Relaxed surfaces of WSSe (P31c)

Miller indices refer to the conventional cell with roughly a = 8.6 Å, c = 13.2 Å. A slab's termination, or an adsorbate's site, needn't be the most stable one. Unless it was free, the lattice is the bulk crystal's, which may come from another functional.

A (0001) slab (14 S, 14 Se and 14 W atoms), relaxed in r2SCAN+rVV10 with the first 14 atoms held:
42
Lattice="8.5533 0 0 -4.2767 7.4074 0 0 0 24.6486" pbc="T T F"
Se 4.888 0.71 10.608
Se -0.602 1.769 10.601
Se 2.448 2.819 10.608
Se 5.494 3.878 10.608
Se 0 4.938 10.61
Se 3.046 6.002 10.601
Se -2.444 7.044 10.601
S 1.833 0.364 14.049
S 7.322 1.406 14.049
S 4.277 2.469 14.038
S 1.218 3.53 14.041
S -1.829 4.588 14.041
S 3.675 5.638 14.049
S 0.611 6.697 14.041
S 4.887 0.706 7.376
S -0.608 1.766 7.376
S 2.444 2.822 7.376
S 5.498 3.88 7.376
S 0 4.938 7.377
S 3.051 5.998 7.376
S -2.443 7.051 7.376
W 6.72 0.358 8.906
W 1.227 1.409 8.906
W 4.277 2.469 8.906
W -1.222 3.53 8.908
W 1.831 4.584 8.908
W 4.884 5.641 8.906
W -0.609 6.701 8.908
W 3.668 0.707 15.574
W 0.607 1.767 15.575
W 6.107 2.823 15.574
W 3.055 3.877 15.574
W 0 4.938 15.575
W -3.05 5.998 15.575
W 2.443 7.05 15.575
Se 1.833 0.356 17.272
Se 7.328 1.41 17.272
Se 4.277 2.469 17.272
Se 1.222 3.528 17.273
Se -1.832 4.586 17.273
Se 3.669 5.641 17.272
Se 0.611 6.701 17.273

A (10-10) slab (28 S, 28 Se and 28 W atoms), relaxed in r2SCAN+rVV10:
84
Lattice="8.5533 0 0 0 13.3366 0 0 0 29.2118" pbc="T T F"
S 3.635 2.841 7.01
W 2.359 9.756 7.496
Se 6.593 3.432 7.682
Se 6.9 11.438 7.685
S 6.877 8.31 8.072
Se 0.22 4.843 8.312
W 2.021 3.09 8.514
W 0.188 9.863 8.504
Se 3.582 11.551 8.615
S 0.268 1.634 8.671
S 3.564 8.4 8.927
W 5.561 9.899 9.218
W 4.86 3.29 9.328
Se 3.111 5.062 9.602
S 3.204 1.658 9.962
Se 0.658 11.76 9.985
W 7.952 3.33 10.277
S 0.671 8.406 10.254
W 2.463 10.029 10.419
Se 6.144 5.079 10.572
S 6.137 1.843 10.749
Se 6.077 11.713 10.909
S 6.091 8.562 11.147
W 2.472 3.414 11.462
W 7.938 10.091 11.484
Se 0.591 5.101 11.66
S 0.605 1.915 11.814
Se 3.062 11.828 12.082
S 3.069 8.592 12.226
W 5.523 3.475 12.465
W 4.879 10.139 12.502
Se 3.683 5.173 12.814
S 3.704 1.955 12.915
Se 8.546 11.871 13.167
S 0.012 8.61 13.258
W 0.006 3.493 13.526
W 1.833 10.17 13.566
S 6.738 1.968 13.892
Se 6.73 5.2 13.863
S 5.509 8.641 14.279
Se 5.492 11.872 14.253
W 3.067 3.509 14.611
W 7.344 10.178 14.601
S 1.232 1.973 14.933
Se 1.215 5.204 14.959
S 2.461 8.637 15.32
Se 2.453 11.868 15.349
W 6.11 3.501 15.646
W 4.282 10.161 15.686
S 4.288 1.941 15.954
Se 4.269 5.202 16.045
S 7.98 8.624 16.297
Se 7.96 11.841 16.398
W 0.602 3.471 16.71
W 1.246 10.143 16.747
S 7.346 1.923 16.986
Se 7.338 5.159 17.13
S 4.882 8.584 17.398
Se 4.868 11.77 17.552
W 3.662 3.422 17.727
W 6.749 10.082 17.75
S 1.814 1.894 18.065
Se 1.8 5.045 18.303
S 1.86 8.511 18.463
Se 1.868 11.747 18.64
W 6.74 3.361 18.792
W 3.675 9.998 18.935
S 4.947 1.738 18.957
Se 4.935 5.092 19.227
S 7.481 8.326 19.25
Se 7.388 11.73 19.61
W 0.583 9.959 19.884
W 1.284 3.231 19.994
S 7.841 1.731 20.285
S 4.544 8.302 20.541
Se 7.858 4.882 20.597
W 4.464 3.194 20.708
W 6.298 9.759 20.698
Se 4.497 11.511 20.9
S 2.6 1.642 21.14
Se 2.623 4.77 21.527
Se 2.316 10.1 21.53
W 6.635 3.087 21.715
S 7.912 9.509 22.201

A (10-13) slab (42 S, 42 Se and 42 W atoms), relaxed in r2SCAN+rVV10 with the first 59 atoms held:
126
Lattice="8.5533 0 0 4.2767 25.917 0 0 0 29.0208" pbc="T T F"
S 11.001 18.077 11.715
S 4.887 4.969 11.805
W 4.277 7.266 12.213
S 5.495 17.17 12.26
W 9.783 20.076 12.303
Se 7.322 23.361 12.308
S 1.833 4.053 12.364
Se 8.553 10.261 12.405
W 1.229 6.357 12.759
S 8.553 16.259 12.803
W 4.277 19.166 12.849
Se 10.386 22.467 12.845
S 7.322 3.16 12.9
Se 5.494 9.351 12.949
W 6.719 5.458 13.298
S 4.277 2.242 13.438
S 3.045 15.353 13.36
W 7.331 18.255 13.396
Se 4.888 21.551 13.404
Se 2.448 8.443 13.493
W 3.67 4.542 13.848
S 6.11 14.46 13.896
W 10.382 17.354 13.936
Se 7.952 20.639 13.942
S 1.218 1.334 13.986
Se 7.952 7.538 14.027
W 0.605 3.632 14.394
S 9.164 13.535 14.441
S 6.724 0.427 14.531
W 4.882 16.449 14.479
Se 11.001 19.742 14.489
Se 4.888 6.634 14.579
W 6.105 2.727 14.937
S 3.675 12.63 14.994
W 7.947 15.539 15.026
Se 5.494 18.835 15.034
Se 1.833 5.71 15.125
S 7.952 25.448 15.078
W 3.054 1.826 15.478
S 6.724 11.726 15.527
W 2.442 14.623 15.575
Se 8.553 17.927 15.581
S 4.887 24.535 15.616
Se 7.322 4.816 15.661
W 8.553 0.915 16.025
S 9.771 10.819 16.071
W 5.506 13.724 16.114
Se 3.046 17.01 16.12
Se 4.277 3.91 16.217
S 10.387 23.618 16.176
W 5.506 0.005 16.571
S 4.277 9.908 16.615
W 8.553 12.815 16.66
Se 6.109 16.116 16.656
S 7.322 22.725 16.712
Se 1.218 2.999 16.76
W 6.719 25.024 17.11
Se 9.164 15.199 17.216
Se 6.724 2.092 17.305
S 12.363 25.138 7.187
S 6.762 24.043 7.732
S 9.777 23.466 8.362
W 1.266 0.004 8.505
S 6.193 10.264 8.537
Se 3.991 12.866 8.641
S 8.885 12.496 8.933
S 3.061 9.435 9.016
S 4.266 22.586 9.029
W 8.296 25.253 9.005
W 11.565 24.641 9.412
W 2.348 11.572 9.467
S 8.582 8.494 9.642
S 7.357 21.647 9.575
Se 8.016 1.158 9.735
W 7.881 10.733 10.018
S 10.379 20.795 10.088
W 6.157 23.693 10.077
S 5.503 7.671 10.193
W 4.914 9.978 10.564
S 4.89 19.879 10.632
W 9.177 22.813 10.646
Se 2.465 0.244 10.679
S 2.449 6.777 10.725
W 1.831 9.079 11.12
Se 9.785 25.286 11.056
Se 6.18 12.082 11.207
S 7.951 18.97 11.183
W 3.655 21.866 11.225
S 7.949 5.85 11.268
Se 4.24 24.297 11.633
W 7.338 8.144 11.684
Se 3.033 11.294 11.765
W 6.722 20.96 11.774
S 7.328 8.94 17.06
W 3.056 11.907 17.213
S 4.254 21.812 17.267
S 1.865 8.125 17.554
W 12.213 24.108 17.649
S 9.763 20.817 17.714
Se 3.672 1.181 17.844
W 6.107 10.954 17.753
Se 3.671 14.286 17.765
S 6.771 19.991 17.977
W 9.183 23.14 18.206
W 9.15 10.05 18.27
Se 6.715 13.344 18.31
Se 0.609 0.259 18.401
W 3.557 9.154 18.725
S 3.821 18.988 18.68
W 6.14 22.221 18.741
Se 9.759 12.424 18.859
Se 10.376 25.239 18.944
W 6.62 8.26 19.13
W 11.534 21.178 19.259
S 4.601 7.212 19.369
Se 4.271 11.479 19.41
Se 7.339 24.332 19.473
W 8.322 20.548 19.62
Se 8.237 6.868 19.839
Se 7.288 10.443 19.991
W 5.551 19.784 19.991
Se 4.224 23.303 19.987
Se 1.864 9.533 20.445
Se 9.786 22.367 20.585
Se 6.745 21.599 21.201
Se 3.724 20.336 21.557

A (2-1-12) slab (56 S, 56 Se and 56 W atoms), relaxed in r2SCAN+rVV10 with the first 60 atoms held:
168
Lattice="14.8148 0 0 0 15.8437 0 0 0 28.9388" pbc="T T F"
S 4.938 2.513 12.001
S 2.469 10.435 12.001
Se 10.227 6.226 12.21
Se 11.995 14.148 12.21
W 6.7 4.133 12.319
W 0.708 12.055 12.319
S 8.117 2.186 12.516
S 14.105 10.108 12.516
Se 13.409 5.897 12.709
Se 8.813 13.819 12.709
W 9.877 3.805 12.83
W 12.346 11.727 12.83
S 11.285 1.858 13.028
S 10.937 9.78 13.028
Se 1.769 5.557 13.238
Se 5.638 13.479 13.238
W 13.046 3.479 13.339
W 9.176 11.4 13.339
S 14.451 1.533 13.55
S 7.771 9.455 13.55
Se 4.938 5.241 13.75
Se 2.469 13.163 13.75
W 1.408 3.141 13.864
W 5.999 11.063 13.864
S 2.82 1.194 14.063
S 4.588 9.116 14.063
Se 8.118 4.909 14.263
Se 14.105 12.831 14.263
W 4.583 2.818 14.369
W 2.825 10.74 14.369
S 6.002 0.879 14.57
S 1.406 8.8 14.57
Se 11.285 4.582 14.774
Se 10.937 12.503 14.774
W 7.768 2.487 14.885
W 14.454 10.409 14.885
S 9.177 0.538 15.1
S 13.045 8.46 15.1
Se 14.451 4.243 15.288
Se 7.771 12.165 15.288
W 10.94 2.156 15.401
W 11.283 10.078 15.401
S 12.346 0.204 15.601
S 9.877 8.126 15.601
Se 2.819 3.918 15.809
Se 4.588 11.839 15.809
W 14.107 1.824 15.919
W 8.115 9.746 15.919
S 6.697 7.799 16.116
S 0.71 15.721 16.116
Se 6.002 3.588 16.308
Se 1.405 11.51 16.308
W 2.469 1.497 16.429
W 4.938 9.418 16.429
S 3.53 7.471 16.628
S 3.878 15.393 16.628
Se 9.176 3.248 16.838
Se 13.046 11.17 16.838
W 5.638 1.17 16.939
W 1.769 9.092 16.939
Se 9.552 7.536 6.136
Se 12.671 15.457 6.136
Se 12.972 7.353 6.664
Se 9.251 15.275 6.664
Se 1.567 7.023 7.243
Se 5.841 14.945 7.243
S 6.181 5.296 7.276
S 1.226 13.218 7.276
W 7.939 6.68 7.692
W 14.283 14.602 7.692
S 9.37 4.82 7.975
S 12.852 12.742 7.975
W 11.096 6.537 8.116
W 11.127 14.459 8.116
S 12.396 4.591 8.438
S 9.826 12.513 8.438
W 14.043 6.28 8.626
W 8.179 14.202 8.626
Se 1.259 0.146 8.726
Se 6.148 8.067 8.726
S 0.64 4.32 8.945
S 6.767 12.241 8.945
W 2.341 5.95 9.187
W 5.066 13.871 9.187
S 3.842 4.091 9.38
S 3.566 12.013 9.38
Se 9.29 7.762 9.486
Se 12.932 15.684 9.486
W 5.597 5.721 9.608
W 1.81 13.643 9.608
S 7.034 3.789 9.961
Se 12.377 7.499 10.017
S 0.373 11.711 9.961
Se 9.846 15.421 10.017
W 8.852 5.372 10.265
W 13.37 13.294 10.265
S 10.252 3.439 10.51
Se 0.659 7.175 10.541
S 11.97 11.36 10.51
Se 6.748 15.096 10.541
W 12.003 5.079 10.786
W 10.22 13.001 10.786
S 13.413 3.136 11.008
Se 3.846 6.897 10.977
S 8.809 11.058 11.008
Se 3.561 14.819 10.977
W 0.352 4.75 11.31
W 7.056 12.672 11.31
S 1.782 2.819 11.513
S 5.625 10.741 11.513
Se 7.002 6.536 11.558
Se 0.406 14.457 11.558
W 3.53 4.466 11.776
W 3.877 12.387 11.776
S 0.368 7.152 17.116
S 7.039 15.074 17.116
Se 12.338 2.898 17.379
Se 9.884 10.82 17.379
W 8.818 0.825 17.464
S 11.986 6.779 17.502
W 13.404 8.747 17.464
S 10.236 14.701 17.502
W 11.992 0.457 17.948
Se 0.697 2.574 17.89
W 10.231 8.378 17.948
Se 6.71 10.496 17.89
S 8.772 6.403 18.037
S 13.45 14.325 18.037
Se 3.889 2.265 18.401
Se 3.519 10.187 18.401
W 0.357 0.15 18.488
S 5.617 6.094 18.545
W 7.051 8.071 18.488
S 1.791 14.016 18.545
Se 7.053 1.864 18.94
Se 0.355 9.786 18.94
W 3.87 7.761 18.968
W 3.537 15.683 18.968
S 2.475 5.706 19.098
S 4.933 13.628 19.098
Se 10.259 1.489 19.478
S 14.044 5.415 19.516
W 0.613 7.329 19.507
Se 11.963 9.411 19.478
S 8.178 13.337 19.516
W 6.794 15.251 19.507
W 12.216 6.94 19.808
W 10.006 14.862 19.808
Se 13.335 1.115 20.034
Se 8.888 9.037 20.034
W 9.319 6.641 20.232
W 12.904 14.562 20.232
Se 1.755 0.871 20.538
Se 5.653 8.793 20.538
S 11.025 5.197 20.743
S 11.197 13.119 20.743
W 5.705 6.389 20.807
W 1.702 14.311 20.807
Se 4.958 0.413 21.104
Se 2.449 8.335 21.104
W 3.326 6.057 21.214
W 4.081 13.979 21.214
Se 13.954 7.888 21.435
Se 8.268 15.81 21.435
S 7.858 6.219 21.939
S 14.364 14.141 21.939
S 4.773 4.905 22.481
S 2.634 12.827 22.481
